Relaxed structures from a DFT study of GeTe (R3m); polar rhombohedral structure, in tension along [0001]

They can include metastable forms, forms that only their symmetry keeps from distorting, and reference structures, such as a clean host or a free molecule. Many lattices were held, and may come from another functional.

The crystal (GeTe), relaxed in r2SCAN with its tensile strain held at 1% and its other strains free:
{"group": "R3m", "cell": {"a": 4.183, "c": 11.161}, "sites": [["Ge", "3a", 0, 0, 0.2315], ["Te", "3a", 0, 0, 0.7685]]}

The crystal (GeTe), relaxed in r2SCAN with its tensile strain held at 2.5% and its other strains free:
{"group": "R3m", "cell": {"a": 4.174, "c": 11.327}, "sites": [["Ge", "3a", 0, 0, 0.7695], ["Te", "3a", 0, 0, 0.2305]]}

The crystal (GeTe), relaxed in r2SCAN with its tensile strain held at 5% and its other strains free:
{"group": "R3m", "cell": {"a": 4.159, "c": 11.603}, "sites": [["Ge", "3a", 0, 0, 0.7709], ["Te", "3a", 0, 0, 0.2291]]}

The crystal (GeTe), relaxed in r2SCAN with its tensile strain held at 7.5% and its other strains free:
{"group": "R3m", "cell": {"a": 4.145, "c": 11.879}, "sites": [["Ge", "3a", 0, 0, 0.7722], ["Te", "3a", 0, 0, 0.2278]]}

The crystal (GeTe), relaxed in r2SCAN with its tensile strain held at 6.25% and its other strains free:
{"group": "R3m", "cell": {"a": 4.152, "c": 11.741}, "sites": [["Ge", "3a", 0, 0, 0.7715], ["Te", "3a", 0, 0, 0.2285]]}

The crystal (GeTe), relaxed in r2SCAN with its tensile strain held at 6.88% and its other strains free:
{"group": "R3m", "cell": {"a": 4.148, "c": 11.811}, "sites": [["Ge", "3a", 0, 0, 0.2282], ["Te", "3a", 0, 0, 0.7718]]}

The crystal (GeTe), relaxed in r2SCAN with its tensile strain held at 12.5% and its other strains free:
{"group": "R3m", "cell": {"a": 4.113, "c": 12.432}, "sites": [["Ge", "3a", 0, 0, 0.7745], ["Te", "3a", 0, 0, 0.2255]]}

The crystal (GeTe), relaxed in r2SCAN with its tensile strain held at 15% and its other strains free:
{"group": "R3m", "cell": {"a": 4.098, "c": 12.708}, "sites": [["Ge", "3a", 0, 0, 0.7755], ["Te", "3a", 0, 0, 0.2245]]}

The crystal (GeTe), relaxed in r2SCAN with its tensile strain held at 8.75% and its other strains free:
{"group": "R3m", "cell": {"a": 4.136, "c": 12.018}, "sites": [["Ge", "3a", 0, 0, 0.7727], ["Te", "3a", 0, 0, 0.2273]]}

The crystal (GeTe), relaxed in r2SCAN with its tensile strain held at 10% and its other strains free:
{"group": "R3m", "cell": {"a": 4.129, "c": 12.156}, "sites": [["Ge", "3a", 0, 0, 0.7733], ["Te", "3a", 0, 0, 0.2267]]}

The crystal (GeTe), relaxed in r2SCAN with its tensile strain held at 10.96% and its other strains free:
{"group": "R3m", "cell": {"a": 4.123, "c": 12.262}, "sites": [["Ge", "3a", 0, 0, 0.7737], ["Te", "3a", 0, 0, 0.2263]]}

The crystal (GeTe), relaxed in PBEsol with its tensile strain held at 1% and its other strains free:
{"group": "R3m", "cell": {"a": 4.155, "c": 10.548}, "sites": [["Ge", "3a", 0, 0, 0.2383], ["Te", "3a", 0, 0, 0.7617]]}

The crystal (GeTe), relaxed in PBEsol with its tensile strain held at 2.5% and its other strains free:
{"group": "R3m", "cell": {"a": 4.144, "c": 10.705}, "sites": [["Ge", "3a", 0, 0, 0.7629], ["Te", "3a", 0, 0, 0.2371]]}

The crystal (GeTe), relaxed in PBEsol with its tensile strain held at 5% and its other strains free:
{"group": "R3m", "cell": {"a": 4.127, "c": 10.966}, "sites": [["Ge", "3a", 0, 0, 0.7647], ["Te", "3a", 0, 0, 0.2353]]}

The crystal (GeTe), relaxed in PBEsol with its tensile strain held at 7.5% and its other strains free:
{"group": "R3m", "cell": {"a": 4.112, "c": 11.227}, "sites": [["Ge", "3a", 0, 0, 0.2336], ["Te", "3a", 0, 0, 0.7664]]}

The crystal (GeTe), relaxed in PBEsol with its tensile strain held at 10% and its other strains free:
{"group": "R3m", "cell": {"a": 4.097, "c": 11.488}, "sites": [["Ge", "3a", 0, 0, 0.2321], ["Te", "3a", 0, 0, 0.7679]]}

The crystal (GeTe), relaxed in PBEsol with its tensile strain held at 12.5% and its other strains free:
{"group": "R3m", "cell": {"a": 4.082, "c": 11.749}, "sites": [["Ge", "3a", 0, 0, 0.2307], ["Te", "3a", 0, 0, 0.7693]]}

The crystal (GeTe), relaxed in PBEsol with its tensile strain held at 11.25% and its other strains free:
{"group": "R3m", "cell": {"a": 4.089, "c": 11.619}, "sites": [["Ge", "3a", 0, 0, 0.2314], ["Te", "3a", 0, 0, 0.7686]]}

The crystal (GeTe), relaxed in PBEsol with its tensile strain held at 13.75% and its other strains free:
{"group": "R3m", "cell": {"a": 4.074, "c": 11.88}, "sites": [["Ge", "3a", 0, 0, 0.2301], ["Te", "3a", 0, 0, 0.7699]]}

The crystal (GeTe), relaxed in PBEsol with its tensile strain held at 17.5% and its other strains free:
{"group": "R3m", "cell": {"a": 4.049, "c": 12.271}, "sites": [["Ge", "3a", 0, 0, 0.7717], ["Te", "3a", 0, 0, 0.2283]]}

The crystal (GeTe), relaxed in PBEsol with its tensile strain held at 20% and its other strains free:
{"group": "R3m", "cell": {"a": 4.028, "c": 12.532}, "sites": [["Ge", "3a", 0, 0, 0.7727], ["Te", "3a", 0, 0, 0.2273]]}

The crystal (GeTe), relaxed in PBEsol with its tensile strain held at 15% and its other strains free:
{"group": "R3m", "cell": {"a": 4.065, "c": 12.01}, "sites": [["Ge", "3a", 0, 0, 0.2295], ["Te", "3a", 0, 0, 0.7705]]}

The crystal (GeTe), relaxed in RPBE with the lattice free:
{"group": "R3m", "cell": {"a": 4.261, "c": 11.35}, "sites": [["Ge", "3a", 0, 0, 0.2312], ["Te", "3a", 0, 0, 0.7688]]}

The crystal (GeTe), relaxed in RPBE with its tensile strain held at 1% and its other strains free:
{"group": "R3m", "cell": {"a": 4.254, "c": 11.464}, "sites": [["Ge", "3a", 0, 0, 0.7695], ["Te", "3a", 0, 0, 0.2305]]}

The crystal (GeTe), relaxed in RPBE with its tensile strain held at 2.5% and its other strains free:
{"group": "R3m", "cell": {"a": 4.246, "c": 11.634}, "sites": [["Ge", "3a", 0, 0, 0.2296], ["Te", "3a", 0, 0, 0.7704]]}

The crystal (GeTe), relaxed in RPBE with its tensile strain held at 5% and its other strains free:
{"group": "R3m", "cell": {"a": 4.233, "c": 11.918}, "sites": [["Ge", "3a", 0, 0, 0.7718], ["Te", "3a", 0, 0, 0.2282]]}

The crystal (GeTe), relaxed in RPBE with its tensile strain held at 7.5% and its other strains free:
{"group": "R3m", "cell": {"a": 4.219, "c": 12.201}, "sites": [["Ge", "3a", 0, 0, 0.2269], ["Te", "3a", 0, 0, 0.7731]]}

The crystal (GeTe), relaxed in RPBE with its tensile strain held at 10% and its other strains free:
{"group": "R3m", "cell": {"a": 4.207, "c": 12.485}, "sites": [["Ge", "3a", 0, 0, 0.2257], ["Te", "3a", 0, 0, 0.7743]]}

The crystal (GeTe), relaxed in RPBE with its tensile strain held at 12.5% and its other strains free:
{"group": "R3m", "cell": {"a": 4.194, "c": 12.769}, "sites": [["Ge", "3a", 0, 0, 0.7755], ["Te", "3a", 0, 0, 0.2245]]}

The crystal (GeTe), relaxed in RPBE with its tensile strain held at 8.75% and its other strains free:
{"group": "R3m", "cell": {"a": 4.214, "c": 12.343}, "sites": [["Ge", "3a", 0, 0, 0.2263], ["Te", "3a", 0, 0, 0.7737]]}
